Relaxed crystal structures

BaCa2Bi2 (P-3m1), relaxed in r2SCAN:
{"group": "P-3m1", "cell": {"a": 5.263, "c": 8.504}, "sites": [["Bi", "2d", "1/3", "2/3", 0.2493], ["Ba", "1a", 0, 0, 0], ["Ca", "2d", "1/3", "2/3", 0.6363]]}

BaSr2Bi2 (P-3m1), relaxed in r2SCAN:
{"group": "P-3m1", "cell": {"a": 5.524, "c": 8.48}, "sites": [["Bi", "2d", "1/3", "2/3", 0.2351], ["Ba", "1a", 0, 0, 0], ["Sr", "2d", "1/3", "2/3", 0.6484]]}

Ba3Bi2 (P-3m1), relaxed in r2SCAN:
{"group": "P-3m1", "cell": {"a": 6.001, "c": 7.534}, "sites": [["Bi", "2d", "1/3", "2/3", 0.2128], ["Ba", "1a", 0, 0, 0], ["Ba", "2d", "1/3", "2/3", 0.695]]}

Ba3Sb2 (P-3m1), relaxed in r2SCAN:
{"group": "P-3m1", "cell": {"a": 5.917, "c": 7.41}, "sites": [["Sb", "2d", "1/3", "2/3", 0.2133], ["Ba", "1a", 0, 0, 0], ["Ba", "2d", "1/3", "2/3", 0.6964]]}
